Relaxed structures from a DFT study of interstitial S at the basal ⟨a⟩ edge dislocation in Co (P63/mmc)

They can include metastable forms and reference structures, such as a clean host or a free molecule. Learned potentials proposed many of the starting structures, and made any amorphous part.

The defect in the dipole's cell (Co744S, net moment 1232.2 μB), relaxed in RPBE with the first 504 atoms held:
745
Lattice="39.1538 0 0 0.0682 24.4975 2.1788 0 0 8.7151" pbc="T T T"
Co 9.427 5.296 0.511
Co 12.111 5.293 0.528
Co 4.012 5.225 0.642
Co 6.728 5.303 0.561
Co 14.832 5.261 0.603
Co 19.924 0.987 0.742
Co 38.115 0.956 0.746
Co 1.569 1.085 0.725
Co 17.309 1.12 0.718
Co 4.181 1.202 0.7
Co 14.694 1.227 0.691
Co 6.795 1.272 0.68
Co 9.428 1.291 0.673
Co 12.07 1.279 0.676
Co 25.227 4.828 0.71
Co 27.77 4.785 0.712
Co 30.311 4.782 0.713
Co 32.853 4.818 0.712
Co 22.678 4.904 0.705
Co 35.397 4.888 0.71
Co 20.113 5.01 0.694
Co 37.952 4.985 0.704
Co 1.378 5.101 0.686
Co 17.511 5.135 0.667
Co 5.88 9.446 0.857
Co 10.704 9.447 0.927
Co 8.297 9.457 0.914
Co 13.114 9.45 0.887
Co 8.098 3.301 1.234
Co 10.758 3.294 1.22
Co 2.815 3.167 1.345
Co 16.056 3.208 1.316
Co 5.452 3.277 1.287
Co 13.414 3.287 1.257
Co 23.881 2.838 1.432
Co 34.178 2.823 1.438
Co 21.295 2.939 1.408
Co 36.756 2.914 1.421
Co 0.197 3.033 1.391
Co 18.688 3.068 1.37
Co 26.546 6.84 1.409
Co 29.05 6.818 1.407
Co 31.555 6.834 1.409
Co 24.046 6.899 1.417
Co 34.058 6.886 1.416
Co 21.556 6.989 1.432
Co 36.555 6.968 1.428
Co 39.034 7.077 1.449
Co 21.711 11.099 1.433
Co 36.426 11.074 1.426
Co 19.091 7.109 1.463
Co 2.326 7.209 1.496
Co 16.668 7.256 1.538
Co 19.27 11.233 1.478
Co 38.873 11.199 1.466
Co 2.159 11.333 1.507
Co 16.831 11.371 1.524
Co 38.774 15.333 1.453
Co 19.377 15.364 1.459
Co 2.073 15.455 1.482
Co 4.541 15.55 1.504
Co 16.923 15.485 1.489
Co 7.018 15.61 1.521
Co 9.498 15.634 1.53
Co 11.977 15.621 1.527
Co 14.454 15.571 1.511
Co 4.726 7.351 1.606
Co 4.603 11.448 1.552
Co 7.053 11.51 1.598
Co 9.497 11.519 1.625
Co 11.937 11.513 1.614
Co 14.385 11.471 1.573
Co 7.105 7.394 1.748
Co 14.284 7.38 1.679
Co 9.499 7.357 1.81
Co 11.901 7.366 1.789
Co 8.084 5.301 2.708
Co 10.768 5.293 2.689
Co 13.466 5.29 2.739
Co 2.685 5.163 2.847
Co 16.184 5.202 2.819
Co 5.364 5.279 2.782
Co 24.104 8.946 2.848
Co 26.58 8.887 2.831
Co 31.539 8.88 2.83
Co 34.017 8.931 2.846
Co 21.228 0.921 2.93
Co 36.815 0.895 2.934
Co 0.264 1.021 2.915
Co 2.875 1.147 2.892
Co 18.617 1.054 2.909
Co 5.487 1.244 2.867
Co 16.001 1.18 2.883
Co 8.109 1.286 2.854
Co 10.75 1.288 2.852
Co 13.384 1.26 2.861
Co 26.499 4.802 2.89
Co 29.041 4.779 2.891
Co 31.582 4.795 2.891
Co 34.124 4.849 2.89
Co 23.953 4.862 2.887
Co 36.673 4.933 2.886
Co 0.084 5.042 2.875
Co 21.398 4.954 2.88
Co 18.818 5.07 2.862
Co 21.639 9.041 2.872
Co 36.488 9.019 2.867
Co 38.945 9.135 2.894
Co 19.189 9.169 2.905
Co 2.234 9.27 2.934
Co 19.297 13.301 2.887
Co 38.848 13.268 2.879
Co 2.138 13.397 2.919
Co 16.854 13.429 2.932
Co 2 17.507 2.923
Co 17 17.535 2.927
Co 4.494 17.596 2.936
Co 14.507 17.618 2.94
Co 6.996 17.656 2.944
Co 9.501 17.681 2.947
Co 12.005 17.668 2.946
Co 1.774 21.559 2.94
Co 17.234 21.588 2.938
Co 4.356 21.657 2.92
Co 6.929 21.723 2.91
Co 12.077 21.736 2.91
Co 14.652 21.68 2.919
Co 9.502 21.751 2.907
Co 16.754 9.315 2.956
Co 4.665 9.403 2.997
Co 14.325 9.43 3.032
Co 4.591 13.5 2.958
Co 14.402 13.522 2.971
Co 7.047 13.562 2.987
Co 9.499 13.581 2.998
Co 11.949 13.57 2.994
Co 9.501 9.449 3.107
Co 7.091 9.462 3.068
Co 11.908 9.45 3.091
Co 6.774 3.299 3.437
Co 9.428 3.297 3.399
Co 12.088 3.293 3.412
Co 1.503 3.099 3.549
Co 17.375 3.14 3.523
Co 4.133 3.23 3.496
Co 14.736 3.26 3.465
Co 22.59 2.884 3.6
Co 35.466 2.864 3.609
Co 19.995 3.001 3.57
Co 38.051 2.971 3.586
Co 27.798 6.824 3.586
Co 30.302 6.821 3.586
Co 22.799 6.94 3.602
Co 25.295 6.865 3.591
Co 32.807 6.855 3.591
Co 35.308 6.923 3.6
Co 20.319 7.046 3.622
Co 37.798 7.02 3.615
Co 1.109 7.141 3.646
Co 37.65 11.134 3.625
Co 20.49 11.164 3.634
Co 0.845 15.397 3.647
Co 3.142 19.59 3.646
Co 15.861 19.616 3.647
Co 5.689 19.667 3.643
Co 8.231 19.712 3.642
Co 10.772 19.718 3.642
Co 13.314 19.685 3.644
Co 0.411 23.512 3.613
Co 18.601 23.545 3.607
Co 3.012 23.633 3.595
Co 5.606 23.722 3.579
Co 13.402 23.739 3.573
Co 15.998 23.662 3.589
Co 8.2 23.768 3.565
Co 10.802 23.773 3.561
Co 17.873 7.18 3.671
Co 3.531 7.281 3.721
Co 0.939 11.266 3.665
Co 18.051 11.304 3.68
Co 3.38 11.396 3.708
Co 15.61 11.429 3.727
Co 18.152 15.428 3.654
Co 3.305 15.506 3.672
Co 15.69 15.533 3.68
Co 5.779 15.585 3.692
Co 8.258 15.627 3.706
Co 10.738 15.632 3.709
Co 13.216 15.601 3.699
Co 0.583 19.487 3.654
Co 18.421 19.517 3.656
Co 15.473 7.331 3.782
Co 5.828 11.487 3.755
Co 8.277 11.519 3.794
Co 10.717 11.517 3.803
Co 13.16 11.499 3.775
Co 5.916 7.396 3.861
Co 13.095 7.382 3.925
Co 8.299 7.373 3.97
Co 10.701 7.354 3.988
Co 6.728 5.302 4.919
Co 9.427 5.296 4.868
Co 12.111 5.294 4.886
Co 14.694 1.227 5.049
Co 6.795 1.272 5.037
Co 9.428 1.291 5.031
Co 12.07 1.279 5.034
Co 1.378 5.101 5.043
Co 17.511 5.135 5.024
Co 4.011 5.226 4.999
Co 14.831 5.261 4.96
Co 25.342 8.911 5.017
Co 32.779 8.901 5.016
Co 22.87 8.989 5.038
Co 35.254 8.971 5.035
Co 20.517 13.23 5.044
Co 37.628 13.2 5.037
Co 19.924 0.987 5.099
Co 38.115 0.956 5.104
Co 1.569 1.085 5.083
Co 17.309 1.12 5.075
Co 4.181 1.202 5.058
Co 25.227 4.828 5.067
Co 27.77 4.785 5.07
Co 30.311 4.782 5.07
Co 32.853 4.818 5.07
Co 22.678 4.904 5.063
Co 35.397 4.888 5.068
Co 20.113 5.01 5.052
Co 37.952 4.985 5.061
Co 20.412 9.102 5.065
Co 37.719 9.074 5.058
Co 1.014 9.201 5.09
Co 17.97 9.241 5.106
Co 3.45 9.34 5.14
Co 0.915 13.334 5.078
Co 18.077 13.368 5.088
Co 3.363 13.453 5.117
Co 15.628 13.481 5.131
Co 0.76 17.452 5.092
Co 18.241 17.482 5.096
Co 3.245 17.555 5.109
Co 5.744 17.63 5.119
Co 13.257 17.647 5.123
Co 15.755 17.58 5.113
Co 8.248 17.673 5.125
Co 10.753 17.679 5.126
Co 0.477 21.499 5.134
Co 18.531 21.53 5.132
Co 3.067 21.612 5.108
Co 15.941 21.639 5.106
Co 5.642 21.695 5.093
Co 8.215 21.742 5.087
Co 10.789 21.749 5.087
Co 13.364 21.713 5.092
Co 5.88 9.446 5.214
Co 15.539 9.382 5.171
Co 13.114 9.45 5.245
Co 5.819 13.536 5.153
Co 8.274 13.576 5.174
Co 10.724 13.579 5.176
Co 13.175 13.552 5.164
Co 10.704 9.447 5.285
Co 8.297 9.457 5.272
Co 5.452 3.278 5.645
Co 8.099 3.301 5.591
Co 10.759 3.294 5.577
Co 13.414 3.287 5.615
Co 0.197 3.033 5.748
Co 18.688 3.068 5.727
Co 2.815 3.167 5.703
Co 16.056 3.208 5.674
Co 6.902 23.75 5.75
Co 9.5 23.775 5.739
Co 12.103 23.761 5.744
Co 23.881 2.838 5.789
Co 34.178 2.823 5.795
Co 21.295 2.939 5.766
Co 36.756 2.914 5.778
Co 26.546 6.84 5.767
Co 29.05 6.818 5.765
Co 31.555 6.834 5.767
Co 24.046 6.899 5.774
Co 34.058 6.886 5.774
Co 21.556 6.989 5.789
Co 36.555 6.968 5.786
Co 19.091 7.109 5.82
Co 39.034 7.077 5.806
Co 21.711 11.099 5.791
Co 36.426 11.074 5.784
Co 19.27 11.233 5.835
Co 38.873 11.199 5.823
Co 38.774 15.333 5.81
Co 19.377 15.364 5.816
Co 2.073 15.455 5.839
Co 16.923 15.485 5.847
Co 1.865 19.542 5.828
Co 4.416 19.633 5.823
Co 17.138 19.57 5.829
Co 6.96 19.694 5.821
Co 9.501 19.72 5.82
Co 12.043 19.706 5.822
Co 14.587 19.655 5.824
Co 38.261 23.447 5.803
Co 19.906 23.478 5.797
Co 1.712 23.575 5.783
Co 17.298 23.608 5.777
Co 4.309 23.683 5.766
Co 14.7 23.706 5.76
Co 2.326 7.209 5.854
Co 16.668 7.256 5.895
Co 2.159 11.333 5.865
Co 4.603 11.448 5.91
Co 16.831 11.371 5.882
Co 14.385 11.471 5.93
Co 4.541 15.55 5.861
Co 7.018 15.61 5.879
Co 9.498 15.634 5.888
Co 11.977 15.621 5.884
Co 14.454 15.571 5.869
Co 4.726 7.352 5.964
Co 14.284 7.38 6.036
Co 7.053 11.51 5.956
Co 9.497 11.519 5.982
Co 11.937 11.513 5.972
Co 7.105 7.393 6.106
Co 11.901 7.366 6.147
Co 9.498 7.357 6.167
Co 10.768 5.293 7.047
Co 5.364 5.28 7.14
Co 8.084 5.301 7.065
Co 13.467 5.29 7.097
Co 2.875 1.147 7.249
Co 5.487 1.244 7.225
Co 16.001 1.18 7.24
Co 8.109 1.286 7.211
Co 10.75 1.288 7.21
Co 13.385 1.26 7.218
Co 26.499 4.802 7.247
Co 29.041 4.779 7.249
Co 31.582 4.795 7.249
Co 34.124 4.849 7.248
Co 23.953 4.862 7.244
Co 36.673 4.933 7.244
Co 0.084 5.042 7.233
Co 21.398 4.954 7.237
Co 18.818 5.07 7.22
Co 2.685 5.163 7.205
Co 16.184 5.202 7.176
Co 24.104 8.946 7.205
Co 26.58 8.887 7.188
Co 31.539 8.88 7.188
Co 34.017 8.931 7.204
Co 21.639 9.041 7.229
Co 36.488 9.019 7.225
Co 19.297 13.3 7.245
Co 38.848 13.268 7.237
Co 21.228 0.921 7.288
Co 36.815 0.895 7.292
Co 0.264 1.021 7.273
Co 18.617 1.054 7.266
Co 38.945 9.135 7.252
Co 19.189 9.169 7.262
Co 2.234 9.27 7.291
Co 16.754 9.314 7.314
Co 2.138 13.397 7.276
Co 16.854 13.429 7.289
Co 4.591 13.5 7.315
Co 14.402 13.522 7.328
Co 7.047 13.562 7.345
Co 2 17.507 7.28
Co 17.001 17.535 7.285
Co 4.494 17.596 7.293
Co 14.507 17.618 7.297
Co 6.996 17.656 7.302
Co 9.501 17.681 7.305
Co 12.005 17.668 7.304
Co 1.774 21.558 7.298
Co 17.234 21.588 7.296
Co 4.356 21.658 7.278
Co 6.929 21.723 7.268
Co 12.077 21.736 7.267
Co 14.652 21.68 7.276
Co 9.502 21.751 7.265
Co 4.665 9.403 7.354
Co 14.325 9.43 7.389
Co 7.091 9.461 7.426
Co 11.908 9.45 7.449
Co 9.499 13.581 7.356
Co 11.949 13.57 7.351
Co 9.501 9.449 7.464
Co 6.773 3.299 7.794
Co 9.428 3.296 7.756
Co 12.088 3.293 7.769
Co 14.736 3.26 7.823
Co 19.995 3.001 7.927
Co 38.051 2.971 7.944
Co 1.503 3.099 7.906
Co 17.375 3.14 7.881
Co 4.133 3.23 7.853
Co 27.798 6.824 7.944
Co 30.302 6.821 7.944
Co 25.295 6.865 7.948
Co 32.807 6.855 7.948
Co 5.605 23.722 7.937
Co 13.402 23.739 7.93
Co 15.998 23.662 7.947
Co 8.2 23.768 7.922
Co 10.802 23.773 7.919
Co 22.59 2.884 7.958
Co 35.466 2.864 7.967
Co 22.799 6.94 7.959
Co 35.308 6.923 7.958
Co 20.319 7.046 7.98
Co 37.798 7.02 7.973
Co 1.109 7.141 8.003
Co 17.873 7.18 8.028
Co 37.65 11.134 7.982
Co 20.49 11.164 7.992
Co 0.939 11.266 8.022
Co 18.051 11.304 8.037
Co 0.845 15.397 8.005
Co 18.152 15.428 8.011
Co 3.305 15.506 8.03
Co 15.69 15.532 8.037
Co 5.779 15.585 8.049
Co 0.583 19.487 8.012
Co 18.421 19.517 8.013
Co 3.142 19.59 8.003
Co 15.861 19.616 8.005
Co 5.689 19.667 8
Co 8.231 19.712 7.999
Co 10.772 19.718 8
Co 13.314 19.685 8.001
Co 0.411 23.512 7.971
Co 18.601 23.545 7.965
Co 3.012 23.633 7.953
Co 3.531 7.281 8.078
Co 15.473 7.33 8.139
Co 3.38 11.396 8.066
Co 15.61 11.429 8.085
Co 5.828 11.487 8.112
Co 13.16 11.5 8.132
Co 8.258 15.627 8.063
Co 10.738 15.632 8.067
Co 13.216 15.601 8.056
Co 5.916 7.397 8.218
Co 8.276 11.519 8.152
Co 10.717 11.517 8.16
Co 8.298 7.372 8.327
Co 10.701 7.354 8.346
Co 13.095 7.382 8.282
Co 25.342 8.911 9.374
Co 32.779 8.901 9.373
Co 22.87 8.989 9.395
Co 35.254 8.971 9.392
Co 20.412 9.102 9.423
Co 37.719 9.074 9.416
Co 1.014 9.201 9.448
Co 20.517 13.23 9.401
Co 37.628 13.2 9.395
Co 0.915 13.334 9.435
Co 18.077 13.368 9.446
Co 0.76 17.452 9.449
Co 5.642 21.695 9.45
Co 8.215 21.742 9.444
Co 10.789 21.749 9.444
Co 13.364 21.713 9.449
Co 17.97 9.241 9.464
Co 3.45 9.34 9.498
Co 15.539 9.382 9.529
Co 3.363 13.453 9.475
Co 5.819 13.536 9.511
Co 15.628 13.481 9.489
Co 8.274 13.576 9.531
Co 10.724 13.579 9.534
Co 13.175 13.551 9.521
Co 18.241 17.482 9.453
Co 3.245 17.555 9.466
Co 5.744 17.63 9.477
Co 13.257 17.647 9.48
Co 15.755 17.58 9.471
Co 8.248 17.673 9.482
Co 10.753 17.679 9.484
Co 0.477 21.499 9.492
Co 18.531 21.53 9.49
Co 3.066 21.612 9.465
Co 15.941 21.639 9.463
Co 1.712 23.575 10.14
Co 17.298 23.608 10.134
Co 4.309 23.683 10.124
Co 6.902 23.75 10.108
Co 14.7 23.706 10.117
Co 9.5 23.776 10.097
Co 12.103 23.761 10.102
Co 1.865 19.542 10.185
Co 4.416 19.632 10.18
Co 17.138 19.57 10.187
Co 6.96 19.694 10.178
Co 9.501 19.72 10.178
Co 12.043 19.706 10.179
Co 14.587 19.655 10.181
Co 38.261 23.447 10.16
Co 19.906 23.478 10.154
Co 27.732 0.709 0.772
Co 30.319 0.705 0.773
Co 25.12 0.783 0.761
Co 32.929 0.77 0.763
Co 22.522 0.874 0.752
Co 35.523 0.852 0.755
Co 26.665 15.011 1.336
Co 31.484 15.003 1.334
Co 29.031 2.736 1.444
Co 26.462 2.765 1.437
Co 31.6 2.758 1.44
Co 26.608 10.922 1.385
Co 29.065 10.892 1.377
Co 31.523 10.914 1.383
Co 24.154 10.995 1.407
Co 33.979 10.979 1.404
Co 24.236 15.082 1.393
Co 33.913 15.063 1.39
Co 21.813 15.228 1.431
Co 36.338 15.201 1.426
Co 29.078 17.088 2.581
Co 31.452 17.099 2.649
Co 26.704 17.107 2.651
Co 29.059 8.852 2.833
Co 24.18 13.049 2.821
Co 26.623 12.973 2.787
Co 29.07 12.955 2.772
Co 31.517 12.964 2.786
Co 33.961 13.032 2.819
Co 36.405 13.138 2.845
Co 21.738 13.164 2.85
Co 24.325 17.147 2.795
Co 33.831 17.127 2.792
Co 26.424 0.734 2.948
Co 31.626 0.726 2.95
Co 23.822 0.827 2.937
Co 34.226 0.809 2.94
Co 21.921 17.293 2.868
Co 36.235 17.267 2.866
Co 19.475 17.418 2.904
Co 38.679 17.388 2.901
Co 29.026 0.692 2.954
Co 25.01 21.244 3.006
Co 33.155 21.229 3.007
Co 35.758 21.327 2.972
Co 22.405 21.351 2.971
Co 38.349 21.444 2.955
Co 19.813 21.474 2.953
Co 27.705 21.174 3.102
Co 30.461 21.171 3.1
Co 27.87 15.024 3.482
Co 30.278 15.021 3.482
Co 25.46 15.066 3.542
Co 32.689 15.053 3.54
Co 27.748 2.742 3.619
Co 30.315 2.739 3.621
Co 25.174 2.799 3.614
Co 32.887 2.787 3.618
Co 27.839 10.904 3.552
Co 30.291 10.9 3.552
Co 32.749 10.944 3.569
Co 22.932 11.045 3.599
Co 25.383 10.956 3.571
Co 35.204 11.024 3.594
Co 35.121 15.137 3.587
Co 23.029 15.159 3.591
Co 20.598 15.296 3.625
Co 37.552 15.267 3.62
Co 26.427 23.238 3.626
Co 31.747 23.229 3.628
Co 23.807 23.317 3.633
Co 34.366 23.297 3.636
Co 21.203 23.424 3.621
Co 36.966 23.396 3.626
Co 26.182 19.213 3.695
Co 29.082 19.223 3.669
Co 31.972 19.204 3.697
Co 23.538 19.282 3.682
Co 34.619 19.261 3.683
Co 20.961 19.4 3.661
Co 37.197 19.372 3.661
Co 29.087 23.146 3.659
Co 27.858 17.068 4.806
Co 30.299 17.065 4.806
Co 27.842 12.945 4.946
Co 30.298 12.941 4.945
Co 25.516 17.15 4.92
Co 32.64 17.137 4.918
Co 27.818 8.862 5.01
Co 30.3 8.858 5.01
Co 25.396 13.004 4.977
Co 32.745 12.991 4.975
Co 22.956 13.105 5.014
Co 35.187 13.083 5.01
Co 23.118 17.221 5.013
Co 35.038 17.198 5.01
Co 27.724 0.704 5.129
Co 30.327 0.7 5.13
Co 25.127 0.779 5.128
Co 32.923 0.766 5.13
Co 35.516 0.847 5.119
Co 22.529 0.869 5.116
Co 37.456 17.328 5.064
Co 20.699 17.357 5.067
Co 21.105 21.414 5.139
Co 37.058 21.386 5.14
Co 23.693 21.311 5.163
Co 26.299 21.289 5.172
Co 31.866 21.28 5.171
Co 34.472 21.291 5.164
Co 29.084 21.127 5.314
Co 29.074 14.964 5.637
Co 26.611 10.922 5.737
Co 29.065 10.895 5.729
Co 31.52 10.914 5.736
Co 26.665 15.01 5.684
Co 31.483 15.002 5.682
Co 24.246 15.109 5.739
Co 33.903 15.091 5.736
Co 29.031 2.733 5.799
Co 26.462 2.765 5.795
Co 31.599 2.758 5.798
Co 24.157 10.995 5.762
Co 33.976 10.979 5.759
Co 21.815 15.229 5.789
Co 36.335 15.203 5.785
S 29.08 18.695 5.823
Co 38.484 19.429 5.837
Co 19.674 19.459 5.839
Co 27.755 23.164 5.821
Co 30.419 23.16 5.822
Co 25.1 23.275 5.831
Co 33.074 23.261 5.833
Co 35.672 23.344 5.816
Co 22.499 23.368 5.812
Co 24.694 19.228 5.881
Co 33.466 19.21 5.881
Co 22.207 19.343 5.854
Co 35.952 19.318 5.854
Co 27.081 19.263 6.013
Co 31.08 19.259 6.019
Co 29.07 12.927 7.123
Co 31.519 12.949 7.135
Co 26.621 12.957 7.136
Co 29.078 16.866 7.05
Co 26.676 17.01 7.062
Co 31.48 17.001 7.062
Co 33.841 17.132 7.147
Co 24.315 17.151 7.15
Co 29.059 8.854 7.188
Co 24.173 13.043 7.172
Co 33.968 13.026 7.169
Co 36.408 13.139 7.203
Co 21.736 13.165 7.208
Co 21.916 17.292 7.225
Co 36.24 17.266 7.222
Co 26.429 0.734 7.308
Co 29.026 0.698 7.308
Co 31.622 0.725 7.309
Co 23.825 0.817 7.295
Co 34.222 0.799 7.297
Co 19.474 17.418 7.262
Co 38.681 17.388 7.259
Co 22.419 21.341 7.335
Co 35.745 21.317 7.336
Co 38.347 21.442 7.315
Co 19.816 21.473 7.313
Co 25.068 21.191 7.37
Co 33.098 21.176 7.369
Co 27.705 21.18 7.482
Co 30.46 21.177 7.484
Co 27.837 10.901 7.915
Co 30.294 10.897 7.914
Co 32.752 10.941 7.928
Co 25.38 10.952 7.93
Co 27.858 14.949 7.863
Co 30.29 14.945 7.863
Co 25.447 15.023 7.892
Co 32.702 15.009 7.89
Co 35.121 15.14 7.944
Co 23.029 15.163 7.948
Co 27.747 2.745 7.977
Co 30.315 2.741 7.979
Co 25.173 2.799 7.968
Co 32.887 2.788 7.973
Co 22.931 11.042 7.956
Co 35.204 11.022 7.951
Co 20.598 15.298 7.983
Co 37.553 15.269 7.978
Co 20.963 19.4 8.027
Co 37.195 19.372 8.027
Co 26.432 23.203 8.006
Co 29.087 23.165 7.999
Co 31.742 23.194 8.008
Co 23.818 23.288 7.993
Co 34.354 23.269 7.996
Co 21.205 23.42 7.98
Co 36.964 23.392 7.985
Co 29.079 19.144 8.11
Co 23.549 19.276 8.067
Co 34.609 19.255 8.068
Co 26.24 19.13 8.225
Co 31.923 19.118 8.227
Co 27.878 17.082 9.154
Co 30.278 17.078 9.154
Co 27.849 12.932 9.318
Co 30.291 12.928 9.317
Co 25.402 12.995 9.339
Co 32.739 12.982 9.337
Co 25.493 17.047 9.272
Co 32.663 17.032 9.27
Co 27.818 8.861 9.368
Co 30.299 8.857 9.368
Co 22.956 13.099 9.369
Co 35.186 13.077 9.365
Co 23.121 17.22 9.377
Co 35.035 17.197 9.374
Co 37.455 17.329 9.423
Co 20.701 17.357 9.426
Co 23.73 21.276 9.527
Co 34.434 21.255 9.528
Co 21.114 21.409 9.498
Co 37.049 21.381 9.499
Co 26.374 21.178 9.617
Co 29.082 21.15 9.645
Co 31.793 21.168 9.617
Co 29.074 14.997 10.016
Co 22.248 19.341 10.21
Co 35.91 19.316 10.21
Co 38.475 19.428 10.194
Co 19.682 19.458 10.195
Co 27.764 23.179 10.183
Co 30.411 23.174 10.183
Co 33.051 23.244 10.174
Co 25.122 23.258 10.172
Co 35.66 23.334 10.166
Co 22.51 23.358 10.162
Co 24.876 19.204 10.265
Co 27.709 19.184 10.306
Co 30.451 19.179 10.303
Co 33.279 19.187 10.268
